Relaxed surfaces of CuTcO4 (Cmcm)

Miller indices refer to the conventional cell with roughly a = 5.8 Å, b = 8.3 Å, c = 6.5 Å. A slab's termination, or an adsorbate's site, needn't be the most stable one. Unless it was free, the lattice is the bulk crystal's, which may come from another functional.

A (112) slab with H2O added as an adsorbate (12 Cu, 2 H, 49 O and 12 Tc atoms), relaxed in r2SCAN with the first 24 atoms held:
75
Lattice="10.1427 0 0 -1.5741 11.5174 0 0 0 23.5489" pbc="T T F"
O 3.581 11.036 5.429
O -1.506 11.054 5.418
Tc 3.118 11.186 7.036
Tc 8.191 11.188 7.031
O 3.032 0.146 7.129
O 8.102 0.138 7.144
O 3.343 3.256 7.35
O 8.414 3.253 7.352
O 4.103 6.061 7.429
O 9.178 6.057 7.43
O 0.492 0.969 7.8
O 5.561 0.969 7.803
Cu 2.157 1.874 7.826
Cu 7.23 1.868 7.829
Cu 3.47 7.772 7.93
Cu 8.543 7.769 7.928
O 3.34 9.655 7.893
O 8.43 9.652 7.87
Tc 4.148 4.519 8.248
Tc 9.221 4.515 8.249
O 0.705 4.055 8.618
O 5.775 4.061 8.617
O 1.72 7.173 8.641
O 6.793 7.178 8.638
O 3.312 4.733 9.751
O 8.386 4.724 9.755
O 2.417 1.904 9.908
O 7.462 1.906 9.906
O 4.43 7.946 9.986
O -0.654 7.959 9.956
O -0.015 10.715 10.093
O 5.059 10.698 10.082
Tc 0.996 7.416 10.193
Tc 6.087 7.418 10.2
Cu 1.734 3.922 10.505
Cu 6.813 3.925 10.516
Cu 8.554 9.7 10.52
Cu 3.516 9.671 10.636
Tc 2.49 0.443 10.874
Tc 7.523 0.445 10.871
O 1.9 8.659 11.001
O 6.994 8.678 10.986
O 1.057 5.94 11.13
O 2.555 11.418 11.084
O 7.603 11.422 11.134
O 6.171 5.954 11.157
O 0.173 3.118 11.295
O 5.244 3.131 11.293
O 1.778 0.696 12.433
O 6.782 0.699 12.425
O 2.783 3.904 12.417
O 7.872 3.838 12.454
Tc 9.492 3.338 12.805
Tc 4.4 3.39 12.789
O 3.905 9.594 12.876
Cu 0.008 0.075 13.089
Cu 1.433 5.909 13.175
Cu 6.501 5.936 13.224
O 3.103 6.82 13.158
O 8.139 6.875 13.217
O 8.771 9.708 13.199
Cu 5.287 0.074 13.391
O 9.514 1.789 13.615
O 4.38 1.868 13.62
O 0.192 4.579 13.702
O 5.249 4.613 13.701
O 0.556 7.68 13.8
Tc 3.967 8.147 13.878
O 5.601 7.614 14.024
Tc -1.1 8.151 13.983
O 3.009 11.219 15.26
O 3.303 8.521 15.404
H 3.769 0.171 15.461
H 2.908 10.284 15.523
O 8.66 8.248 15.618

A (112) slab with H2O added as an adsorbate (12 Cu, 2 H, 49 O and 12 Tc atoms), relaxed in r2SCAN with the first 24 atoms held:
75
Lattice="10.1427 0 0 -1.5741 11.5174 0 0 0 23.5489" pbc="T T F"
O 3.581 11.036 5.429
O -1.506 11.054 5.418
Tc 3.118 11.186 7.036
Tc 8.191 11.188 7.031
O 3.032 0.146 7.129
O 8.102 0.138 7.144
O 3.343 3.256 7.35
O 8.414 3.253 7.352
O 4.103 6.061 7.429
O 9.178 6.057 7.43
O 0.492 0.969 7.8
O 5.561 0.969 7.803
Cu 2.157 1.874 7.826
Cu 7.23 1.868 7.829
Cu 3.47 7.772 7.93
Cu 8.543 7.769 7.928
O 3.34 9.655 7.893
O 8.43 9.652 7.87
Tc 4.148 4.519 8.248
Tc 9.221 4.515 8.249
O 0.705 4.055 8.618
O 5.775 4.061 8.617
O 1.72 7.173 8.641
O 6.793 7.178 8.638
O 3.312 4.734 9.751
O 8.386 4.724 9.755
O 2.424 1.902 9.912
O 7.458 1.906 9.908
O 4.429 7.945 9.984
O -0.655 7.961 9.955
O -0.014 10.717 10.103
O 5.054 10.699 10.082
Tc 0.994 7.415 10.191
Tc 6.087 7.42 10.2
Cu 1.731 3.921 10.501
Cu 6.812 3.928 10.515
Cu 8.555 9.702 10.528
Cu 3.514 9.667 10.638
Tc 2.491 0.445 10.884
Tc 7.517 0.445 10.872
O 1.898 8.657 11.002
O 6.992 8.682 10.986
O 1.053 5.938 11.125
O 2.554 11.415 11.109
O 7.596 11.423 11.139
O 6.173 5.958 11.159
O 0.172 3.113 11.294
O 5.238 3.142 11.29
O 1.772 0.705 12.438
O 6.77 0.699 12.424
O 2.779 3.925 12.418
O 7.871 3.837 12.451
Tc 9.49 3.335 12.804
Tc 4.395 3.401 12.786
O 3.916 9.584 12.869
Cu 0.002 0.072 13.089
O 3.118 6.809 13.145
Cu 1.452 5.887 13.166
Cu 6.503 5.94 13.23
O 8.141 6.879 13.218
O 8.791 9.707 13.185
Cu 5.256 0.071 13.362
O 9.507 1.786 13.614
O 4.368 1.877 13.609
O 0.193 4.574 13.7
O 5.252 4.615 13.703
O 0.569 7.668 13.777
Tc 3.969 8.139 13.873
O 5.602 7.61 14.041
Tc -1.082 8.15 13.973
O 2.926 11.203 15.209
H 3.664 0.126 15.387
O 3.284 8.514 15.389
H 2.851 10.267 15.474
O 8.693 8.253 15.61

A (112) slab with NH3 added as an adsorbate (12 Cu, 3 H, 1 N, 48 O and 12 Tc atoms), relaxed in r2SCAN with the first 24 atoms held:
76
Lattice="10.1427 0 0 -1.5741 11.5174 0 0 0 23.5489" pbc="T T F"
O 3.581 11.036 5.429
O -1.506 11.054 5.418
Tc 3.118 11.186 7.036
Tc 8.191 11.188 7.031
O 3.032 0.146 7.129
O 8.102 0.138 7.144
O 3.343 3.256 7.35
O 8.414 3.253 7.352
O 4.103 6.061 7.429
O 9.178 6.057 7.43
O 0.492 0.969 7.8
O 5.561 0.969 7.803
Cu 2.157 1.874 7.826
Cu 7.23 1.868 7.829
Cu 3.47 7.772 7.93
Cu 8.543 7.769 7.928
O 3.34 9.655 7.893
O 8.43 9.652 7.87
Tc 4.148 4.519 8.248
Tc 9.221 4.515 8.249
O 0.705 4.055 8.618
O 5.775 4.061 8.617
O 1.72 7.173 8.641
O 6.793 7.178 8.638
O 8.377 4.734 9.745
O 3.307 4.725 9.751
O 2.392 1.926 9.897
O 7.568 1.88 9.945
O 4.416 7.986 9.949
O -0.648 7.937 9.961
O -0.093 10.748 10.098
Tc 1.008 7.42 10.196
Tc 6.063 7.43 10.187
O 5.1 10.719 10.193
Cu 1.719 3.929 10.505
Cu 6.78 3.936 10.494
Cu 3.491 9.711 10.537
Cu 8.601 9.641 10.697
Tc 2.433 0.465 10.866
Tc 7.561 0.472 10.984
O 1.901 8.694 10.974
O 6.965 8.669 11.001
O 1.09 5.957 11.15
O 6.103 5.964 11.134
O 2.505 11.417 11.113
O 5.218 3.141 11.3
O 0.143 3.153 11.302
O 7.604 11.414 11.414
O 1.71 0.759 12.409
O 7.822 4.042 12.384
O 6.718 0.815 12.454
O 2.775 3.918 12.455
Tc 4.381 3.357 12.804
Tc 9.416 3.466 12.778
O -1.069 9.463 12.803
Cu 5.005 0.081 13.105
O 3.125 6.873 13.141
Cu 10.102 0.077 13.165
Cu 1.519 5.869 13.211
Cu 6.518 5.879 13.187
O 8.202 6.76 13.242
O 3.706 9.718 13.18
O 4.343 1.804 13.611
O 9.285 1.957 13.605
O 0.188 4.622 13.715
O 5.246 4.573 13.714
O 5.654 7.689 13.778
Tc -1.02 8.085 13.884
Tc 3.995 8.149 13.944
O 0.609 7.53 14.024
N -1.184 11.476 15.124
H 1.382 0.12 15.258
O 8.527 8.557 15.404
H 10.04 0.699 15.609
O 3.584 8.208 15.575
H -1.415 10.588 15.565

A (112) slab with NH3 added as an adsorbate (12 Cu, 3 H, 1 N, 48 O and 12 Tc atoms), relaxed in r2SCAN with the first 24 atoms held:
76
Lattice="10.1427 0 0 -1.5741 11.5174 0 0 0 23.5489" pbc="T T F"
O 3.581 11.036 5.429
O -1.506 11.054 5.418
Tc 3.118 11.186 7.036
Tc 8.191 11.188 7.031
O 3.032 0.146 7.129
O 8.102 0.138 7.144
O 3.343 3.256 7.35
O 8.414 3.253 7.352
O 4.103 6.061 7.429
O 9.178 6.057 7.43
O 0.492 0.969 7.8
O 5.561 0.969 7.803
Cu 2.157 1.874 7.826
Cu 7.23 1.868 7.829
Cu 3.47 7.772 7.93
Cu 8.543 7.769 7.928
O 3.34 9.655 7.893
O 8.43 9.652 7.87
Tc 4.148 4.519 8.248
Tc 9.221 4.515 8.249
O 0.705 4.055 8.618
O 5.775 4.061 8.617
O 1.72 7.173 8.641
O 6.793 7.178 8.638
O 3.317 4.735 9.754
O 8.384 4.714 9.755
O 2.416 1.925 9.911
O 7.453 1.911 9.942
O 4.423 7.926 9.958
O -0.653 7.961 9.96
O -0.063 10.74 10.109
O 5.034 10.719 10.061
Tc 1 7.426 10.195
Tc 6.082 7.413 10.195
Cu 1.738 3.946 10.521
Cu 6.796 3.921 10.489
Cu 8.532 9.704 10.535
Cu 3.525 9.653 10.626
Tc 7.474 0.446 10.905
Tc 2.46 0.465 10.876
O 1.888 8.686 10.997
O 6.977 8.68 10.986
O 6.174 5.94 11.127
O 2.517 11.407 11.146
O 1.082 5.97 11.158
O 7.546 11.413 11.205
O 5.258 3.124 11.322
O 0.168 3.179 11.321
O 1.739 0.738 12.433
O 6.67 0.681 12.436
O 2.811 3.973 12.444
O 7.892 3.985 12.526
O 4.154 9.434 12.716
Tc 4.423 3.441 12.818
Tc 9.505 3.4 12.841
O 8.34 6.865 13.043
Cu 10.106 0.106 13.09
Cu 5.068 0.029 13.167
Cu 6.758 5.789 13.164
Cu 1.527 5.913 13.211
O 3.215 6.782 13.238
O -1.319 9.735 13.236
O 9.482 1.838 13.626
O 4.385 1.953 13.689
O 0.257 4.608 13.735
O 5.328 4.64 13.698
O 0.665 7.761 13.817
Tc 4.224 8.075 13.82
O 5.841 7.476 13.914
Tc -1.024 8.139 13.936
H 1.529 10.069 13.861
N 2.047 10.818 14.313
H 2.97 0.05 14.519
H 2.397 10.43 15.183
O 3.692 8.6 15.341
O 8.653 8.108 15.551

A (112) slab (12 Cu, 48 O and 12 Tc atoms), relaxed in r2SCAN with the first 24 atoms held:
72
Lattice="10.1427 0 0 -1.5741 11.5174 0 0 0 23.5489" pbc="T T F"
O 3.581 11.036 5.429
O -1.506 11.054 5.418
Tc 3.118 11.186 7.036
Tc 8.191 11.188 7.031
O 3.032 0.146 7.129
O 8.102 0.138 7.144
O 3.343 3.256 7.35
O 8.414 3.253 7.352
O 4.103 6.061 7.429
O 9.178 6.057 7.43
O 0.492 0.969 7.8
O 5.561 0.969 7.803
Cu 2.157 1.874 7.826
Cu 7.23 1.868 7.829
Cu 3.47 7.772 7.93
Cu 8.543 7.769 7.928
O 3.34 9.655 7.893
O 8.43 9.652 7.87
Tc 4.148 4.519 8.248
Tc 9.221 4.515 8.249
O 0.705 4.055 8.618
O 5.775 4.061 8.617
O 1.72 7.173 8.641
O 6.793 7.178 8.638
O 3.314 4.732 9.754
O 8.388 4.729 9.755
O 2.4 1.91 9.891
O 7.476 1.906 9.893
O 4.426 7.948 9.977
O -0.647 7.951 9.971
O -0.003 10.702 10.072
O 5.07 10.699 10.078
Tc 1.009 7.42 10.199
Tc 6.084 7.42 10.199
Cu 1.745 3.933 10.524
Cu 6.819 3.933 10.526
Cu 3.499 9.686 10.542
Cu 8.569 9.688 10.528
Tc 2.482 0.446 10.848
Tc 7.556 0.444 10.853
O 1.917 8.68 10.981
O 6.991 8.682 10.979
O 2.564 11.435 11.073
O 7.638 11.429 11.082
O 1.087 5.957 11.158
O 6.166 5.958 11.158
O 0.176 3.135 11.295
O 5.248 3.138 11.295
O 1.777 0.692 12.409
O 6.845 0.696 12.411
O 2.788 3.811 12.432
O 7.86 3.808 12.435
Tc 4.414 3.349 12.801
Tc 9.487 3.347 12.802
Cu 0.027 0.094 13.116
Cu 5.094 0.096 13.11
O 3.65 9.727 13.138
Cu 1.338 5.991 13.225
Cu 6.402 5.997 13.228
O 3.003 6.897 13.244
O 8.717 9.727 13.172
O 8.069 6.897 13.257
O 4.455 1.804 13.614
O 9.53 1.803 13.617
O 0.153 4.607 13.7
O 5.221 4.608 13.702
O 0.463 7.718 13.911
O 5.529 7.723 13.926
Tc 3.868 8.201 14.007
Tc 8.945 8.194 14.02
O 8.499 8.338 15.631
O 3.393 8.359 15.61
